Relaxed surfaces of HfTi5C3 (C2/m)

Miller indices refer to the conventional cell with roughly a = 9.7 Å, b = 7.1 Å, c = 8.0 Å, beta = 115.7°. A slab's termination, or an adsorbate's site, needn't be the most stable one. Unless it was free, the lattice is the bulk crystal's, which may come from another functional.

A (11-1) slab with H added as an adsorbate (C24HHf8Ti40), relaxed in r2SCAN with the first 39 atoms held:
73
Lattice="8.1346 0 0 1.3986 11.923 0 0 0 25.2664" pbc="T T F"
Hf 2.501 5.697 7.356
Hf 3.249 11.607 7.368
Ti 7.462 1.741 7.594
Ti 4.996 3.735 7.589
Ti 8.191 7.698 7.574
Ti 5.678 9.707 7.599
Ti 4.603 0.651 7.751
Ti 2.164 2.715 7.757
Ti 7.752 4.639 7.764
Ti 5.351 6.698 7.763
Ti 2.808 8.614 7.771
Ti 8.539 10.692 7.788
C 5.679 2.053 8.582
C 8.816 6.018 8.6
C 3.917 9.945 8.679
C 2.822 1.012 8.797
C 0.394 3.023 8.831
C 6.023 5.033 8.841
C 3.538 6.946 8.803
C 1.057 9.005 8.834
C 6.762 10.971 8.842
Ti 1.001 1.273 9.835
Ti 1.7 7.235 9.835
Ti 6.682 3.278 9.856
Ti 4.224 5.276 9.885
Ti 7.381 9.239 9.856
Ti 4.923 11.238 9.885
Ti 6.332 0.29 10.345
Ti 7.032 6.251 10.345
Hf 3.831 2.317 10.362
Ti 1.386 4.265 10.352
Hf 4.531 8.278 10.362
Ti 2.085 10.227 10.352
C 0.11 0.07 11.336
C 0.809 6.031 11.336
C 5.759 2.126 11.383
C 3.273 4.182 11.431
C 6.458 8.088 11.383
C 3.972 10.144 11.431
Hf 7.648 1.872 12.534
Ti 5.063 3.906 12.581
Ti 2.679 5.826 12.573
Hf 8.318 7.865 12.555
Ti 5.872 9.778 12.581
Ti 3.285 11.866 12.563
Ti 4.781 0.905 12.809
Ti 7.976 4.888 12.808
Ti 5.483 6.851 12.812
Ti 8.684 10.822 12.836
Ti 2.297 2.927 12.851
Ti 3.075 8.948 12.909
C 3.014 1.183 13.944
C 6.183 5.147 13.925
C 3.666 7.174 13.944
C 6.852 11.164 13.911
C 0.506 3.247 13.996
C 1.258 9.164 14.03
C 0.166 0.226 14.059
C 3.357 4.193 14.076
C 6.538 8.127 14.079
Ti 1.273 1.573 15.016
Ti 6.842 3.514 15.036
Ti 4.443 5.555 15.003
Ti 1.933 7.48 15.042
Ti 7.531 9.56 15.036
Ti 5.059 11.338 14.956
Ti 6.573 0.483 15.127
Ti 3.985 2.544 15.125
Ti 7.17 6.473 15.135
Ti 4.812 8.447 15.126
Hf 1.6 4.49 15.382
Hf 2.176 10.538 15.409
H 5.824 9.873 16.045

A (11-1) slab with H added as an adsorbate (C24HHf8Ti40), relaxed in r2SCAN with the first 39 atoms held:
73
Lattice="8.1346 0 0 1.3986 11.923 0 0 0 25.2664" pbc="T T F"
Hf 2.501 5.697 7.356
Hf 3.249 11.607 7.368
Ti 7.462 1.741 7.594
Ti 4.996 3.735 7.589
Ti 8.191 7.698 7.574
Ti 5.678 9.707 7.599
Ti 4.603 0.651 7.751
Ti 2.164 2.715 7.757
Ti 7.752 4.639 7.764
Ti 5.351 6.698 7.763
Ti 2.808 8.614 7.771
Ti 8.539 10.692 7.788
C 5.679 2.053 8.582
C 8.816 6.018 8.6
C 3.917 9.945 8.679
C 2.822 1.012 8.797
C 0.394 3.023 8.831
C 6.023 5.033 8.841
C 3.538 6.946 8.803
C 1.057 9.005 8.834
C 6.762 10.971 8.842
Ti 1.001 1.273 9.835
Ti 1.7 7.235 9.835
Ti 6.682 3.278 9.856
Ti 4.224 5.276 9.885
Ti 7.381 9.239 9.856
Ti 4.923 11.238 9.885
Ti 6.332 0.29 10.345
Ti 7.032 6.251 10.345
Hf 3.831 2.317 10.362
Ti 1.386 4.265 10.352
Hf 4.531 8.278 10.362
Ti 2.085 10.227 10.352
C 0.11 0.07 11.336
C 0.809 6.031 11.336
C 5.759 2.126 11.383
C 3.273 4.182 11.431
C 6.458 8.088 11.383
C 3.972 10.144 11.431
Hf 7.649 1.871 12.538
Ti 5.065 3.909 12.581
Ti 2.68 5.828 12.571
Hf 8.318 7.861 12.552
Ti 5.875 9.777 12.59
Ti 3.277 11.86 12.567
Ti 4.782 0.892 12.791
Ti 2.296 2.927 12.849
Ti 7.974 4.887 12.811
Ti 5.489 6.851 12.812
Ti 8.682 10.832 12.838
Ti 3.072 8.952 12.907
C 3.023 1.188 13.945
C 6.19 5.151 13.934
C 3.676 7.183 13.931
C 0.506 3.252 14.005
C 1.26 9.167 14.016
C 6.842 11.154 13.952
C 0.16 0.223 14.08
C 3.35 4.201 14.07
C 6.525 8.141 14.089
Ti 4.983 11.326 14.894
Ti 1.287 1.569 15.016
Ti 6.826 3.487 15.032
Ti 4.436 5.563 14.996
Ti 1.929 7.471 15.033
Ti 7.587 9.532 15.029
Ti 6.556 0.51 15.114
Ti 4.038 2.566 15.085
Ti 7.155 6.487 15.152
Ti 4.793 8.403 15.158
Hf 1.604 4.49 15.386
Hf 2.202 10.522 15.419
H 5.761 2.13 15.981

A (11-1) slab with H added as an adsorbate (C24HHf8Ti40), relaxed in r2SCAN with the first 39 atoms held:
73
Lattice="8.1346 0 0 1.3986 11.923 0 0 0 25.2664" pbc="T T F"
Hf 2.501 5.697 7.356
Hf 3.249 11.607 7.368
Ti 7.462 1.741 7.594
Ti 4.996 3.735 7.589
Ti 8.191 7.698 7.574
Ti 5.678 9.707 7.599
Ti 4.603 0.651 7.751
Ti 2.164 2.715 7.757
Ti 7.752 4.639 7.764
Ti 5.351 6.698 7.763
Ti 2.808 8.614 7.771
Ti 8.539 10.692 7.788
C 5.679 2.053 8.582
C 8.816 6.018 8.6
C 3.917 9.945 8.679
C 2.822 1.012 8.797
C 0.394 3.023 8.831
C 6.023 5.033 8.841
C 3.538 6.946 8.803
C 1.057 9.005 8.834
C 6.762 10.971 8.842
Ti 1.001 1.273 9.835
Ti 1.7 7.235 9.835
Ti 6.682 3.278 9.856
Ti 4.224 5.276 9.885
Ti 7.381 9.239 9.856
Ti 4.923 11.238 9.885
Ti 6.332 0.29 10.345
Ti 7.032 6.251 10.345
Hf 3.831 2.317 10.362
Ti 1.386 4.265 10.352
Hf 4.531 8.278 10.362
Ti 2.085 10.227 10.352
C 0.11 0.07 11.336
C 0.809 6.031 11.336
C 5.759 2.126 11.383
C 3.273 4.182 11.431
C 6.458 8.088 11.383
C 3.972 10.144 11.431
Hf 7.647 1.869 12.541
Ti 5.066 3.907 12.577
Ti 2.677 5.827 12.57
Hf 8.309 7.855 12.552
Ti 5.866 9.777 12.59
Ti 3.282 11.855 12.566
Ti 4.795 0.904 12.803
Ti 7.98 4.888 12.813
Ti 5.482 6.849 12.811
Ti 8.68 10.829 12.831
Ti 2.302 2.924 12.852
Ti 3.049 8.926 12.876
C 3.016 1.192 13.929
C 6.189 5.146 13.929
C 3.672 7.171 13.936
C 6.837 11.136 13.936
C 0.514 3.249 13.999
C 1.243 9.163 14.013
C 0.162 0.224 14.079
C 3.367 4.192 14.066
C 6.506 8.144 14.091
Ti 1.275 1.572 15.013
Ti 4.446 5.548 14.995
Ti 1.944 7.488 15.045
Ti 7.586 9.526 15.024
Ti 5.1 11.491 15.025
Ti 6.52 0.496 15.111
Ti 4.023 2.536 15.118
Ti 6.883 3.539 15.07
Ti 7.169 6.49 15.127
Ti 4.76 8.424 15.139
Hf 1.624 4.489 15.383
Hf 2.261 10.503 15.359
H 8.54 10.87 16.172

A (11-1) slab with OH added as an adsorbate (C24HHf8OTi40), relaxed in r2SCAN with the first 39 atoms held:
74
Lattice="8.1346 0 0 1.3986 11.923 0 0 0 25.2664" pbc="T T F"
Hf 2.501 5.697 7.356
Hf 3.249 11.607 7.368
Ti 7.462 1.741 7.594
Ti 4.996 3.735 7.589
Ti 8.191 7.698 7.574
Ti 5.678 9.707 7.599
Ti 4.603 0.651 7.751
Ti 2.164 2.715 7.757
Ti 7.752 4.639 7.764
Ti 5.351 6.698 7.763
Ti 2.808 8.614 7.771
Ti 8.539 10.692 7.788
C 5.679 2.053 8.582
C 8.816 6.018 8.6
C 3.917 9.945 8.679
C 2.822 1.012 8.797
C 0.394 3.023 8.831
C 6.023 5.033 8.841
C 3.538 6.946 8.803
C 1.057 9.005 8.834
C 6.762 10.971 8.842
Ti 1.001 1.273 9.835
Ti 1.7 7.235 9.835
Ti 6.682 3.278 9.856
Ti 4.224 5.276 9.885
Ti 7.381 9.239 9.856
Ti 4.923 11.238 9.885
Ti 6.332 0.29 10.345
Ti 7.032 6.251 10.345
Hf 3.831 2.317 10.362
Ti 1.386 4.265 10.352
Hf 4.531 8.278 10.362
Ti 2.085 10.227 10.352
C 0.11 0.07 11.336
C 0.809 6.031 11.336
C 5.759 2.126 11.383
C 3.273 4.182 11.431
C 6.458 8.088 11.383
C 3.972 10.144 11.431
Hf 7.645 1.869 12.532
Ti 5.061 3.91 12.583
Ti 2.68 5.827 12.576
Hf 8.313 7.855 12.553
Ti 5.873 9.777 12.591
Ti 3.286 11.859 12.565
Ti 4.793 0.909 12.81
Ti 2.292 2.927 12.849
Ti 7.962 4.888 12.804
Ti 5.48 6.85 12.809
Ti 8.688 10.831 12.832
Ti 3.069 8.929 12.89
C 3.016 1.187 13.938
C 6.17 5.158 13.938
C 6.849 11.149 13.935
C 0.499 3.249 13.988
C 3.68 7.173 13.954
C 1.267 9.169 14.004
C 0.167 0.221 14.073
C 3.339 4.189 14.067
C 6.521 8.146 14.079
Ti 1.262 1.579 15.011
Ti 6.835 3.493 15.016
Ti 4.435 5.542 15.025
Ti 1.911 7.5 15.049
Ti 7.602 9.534 15.019
Ti 5.079 11.413 14.987
Ti 6.563 0.466 15.14
Ti 3.984 2.556 15.115
Ti 7.132 6.493 15.169
Ti 4.788 8.386 15.177
Hf 1.578 4.52 15.352
Hf 2.253 10.514 15.39
O 5.482 6.83 16.389
H 5.431 6.763 17.347

A (11-1) slab with OH added as an adsorbate (C24HHf8OTi40), relaxed in r2SCAN with the first 39 atoms held:
74
Lattice="8.1346 0 0 1.3986 11.923 0 0 0 25.2664" pbc="T T F"
Hf 2.501 5.697 7.356
Hf 3.249 11.607 7.368
Ti 7.462 1.741 7.594
Ti 4.996 3.735 7.589
Ti 8.191 7.698 7.574
Ti 5.678 9.707 7.599
Ti 4.603 0.651 7.751
Ti 2.164 2.715 7.757
Ti 7.752 4.639 7.764
Ti 5.351 6.698 7.763
Ti 2.808 8.614 7.771
Ti 8.539 10.692 7.788
C 5.679 2.053 8.582
C 8.816 6.018 8.6
C 3.917 9.945 8.679
C 2.822 1.012 8.797
C 0.394 3.023 8.831
C 6.023 5.033 8.841
C 3.538 6.946 8.803
C 1.057 9.005 8.834
C 6.762 10.971 8.842
Ti 1.001 1.273 9.835
Ti 1.7 7.235 9.835
Ti 6.682 3.278 9.856
Ti 4.224 5.276 9.885
Ti 7.381 9.239 9.856
Ti 4.923 11.238 9.885
Ti 6.332 0.29 10.345
Ti 7.032 6.251 10.345
Hf 3.831 2.317 10.362
Ti 1.386 4.265 10.352
Hf 4.531 8.278 10.362
Ti 2.085 10.227 10.352
C 0.11 0.07 11.336
C 0.809 6.031 11.336
C 5.759 2.126 11.383
C 3.273 4.182 11.431
C 6.458 8.088 11.383
C 3.972 10.144 11.431
Hf 7.645 1.871 12.543
Ti 5.068 3.908 12.583
Ti 2.679 5.83 12.57
Hf 8.317 7.859 12.555
Ti 5.876 9.775 12.591
Ti 3.276 11.858 12.568
Ti 4.781 0.888 12.782
Ti 7.978 4.887 12.82
Ti 5.491 6.856 12.816
Ti 8.683 10.834 12.842
Ti 2.298 2.928 12.854
Ti 3.074 8.964 12.915
C 3.037 1.183 13.948
C 6.184 5.155 13.933
C 3.674 7.193 13.928
C 0.51 3.243 14.007
C 1.255 9.169 14.015
C 6.841 11.156 13.953
C 0.173 0.224 14.067
C 3.347 4.219 14.054
C 6.528 8.141 14.096
Ti 4.957 11.279 14.853
Ti 1.308 1.553 15.01
Ti 6.848 3.513 15.042
Ti 4.422 5.579 14.983
Ti 1.936 7.493 15.048
Ti 7.587 9.534 15.036
Ti 6.57 0.513 15.105
Ti 4.023 2.588 15.089
Ti 7.16 6.478 15.155
Ti 4.792 8.409 15.166
Hf 1.602 4.498 15.376
Hf 2.204 10.523 15.419
O 5.742 2.102 16.22
H 5.774 2.154 17.184

A (11-1) slab with OH added as an adsorbate (C24HHf8OTi40), relaxed in r2SCAN with the first 39 atoms held:
74
Lattice="8.1346 0 0 1.3986 11.923 0 0 0 25.2664" pbc="T T F"
Hf 2.501 5.697 7.356
Hf 3.249 11.607 7.368
Ti 7.462 1.741 7.594
Ti 4.996 3.735 7.589
Ti 8.191 7.698 7.574
Ti 5.678 9.707 7.599
Ti 4.603 0.651 7.751
Ti 2.164 2.715 7.757
Ti 7.752 4.639 7.764
Ti 5.351 6.698 7.763
Ti 2.808 8.614 7.771
Ti 8.539 10.692 7.788
C 5.679 2.053 8.582
C 8.816 6.018 8.6
C 3.917 9.945 8.679
C 2.822 1.012 8.797
C 0.394 3.023 8.831
C 6.023 5.033 8.841
C 3.538 6.946 8.803
C 1.057 9.005 8.834
C 6.762 10.971 8.842
Ti 1.001 1.273 9.835
Ti 1.7 7.235 9.835
Ti 6.682 3.278 9.856
Ti 4.224 5.276 9.885
Ti 7.381 9.239 9.856
Ti 4.923 11.238 9.885
Ti 6.332 0.29 10.345
Ti 7.032 6.251 10.345
Hf 3.831 2.317 10.362
Ti 1.386 4.265 10.352
Hf 4.531 8.278 10.362
Ti 2.085 10.227 10.352
C 0.11 0.07 11.336
C 0.809 6.031 11.336
C 5.759 2.126 11.383
C 3.273 4.182 11.431
C 6.458 8.088 11.383
C 3.972 10.144 11.431
Hf 7.648 1.866 12.543
Ti 5.068 3.904 12.578
Ti 2.675 5.828 12.566
Hf 8.309 7.856 12.553
Ti 5.861 9.778 12.592
Ti 3.28 11.855 12.559
Ti 4.794 0.898 12.795
Ti 2.305 2.926 12.847
Ti 7.979 4.889 12.814
Ti 5.483 6.848 12.811
Ti 8.677 10.828 12.833
Ti 3.045 8.923 12.874
C 3.018 1.192 13.918
C 6.189 5.142 13.934
C 3.673 7.17 13.93
C 6.844 11.135 13.942
C 0.518 3.247 13.993
C 1.233 9.163 14.027
C 0.153 0.219 14.092
C 3.368 4.187 14.068
C 6.502 8.136 14.09
Ti 1.29 1.575 15.011
Ti 4.443 5.546 14.995
Ti 1.938 7.458 15.03
Ti 7.57 9.519 15.041
Ti 5.078 11.499 15.017
Ti 6.517 0.469 15.149
Ti 4.053 2.526 15.099
Ti 6.889 3.516 15.059
Ti 7.16 6.491 15.128
Ti 4.756 8.428 15.128
Hf 1.627 4.487 15.38
Hf 2.247 10.496 15.368
O 8.519 10.857 16.464
H 8.355 10.853 17.412
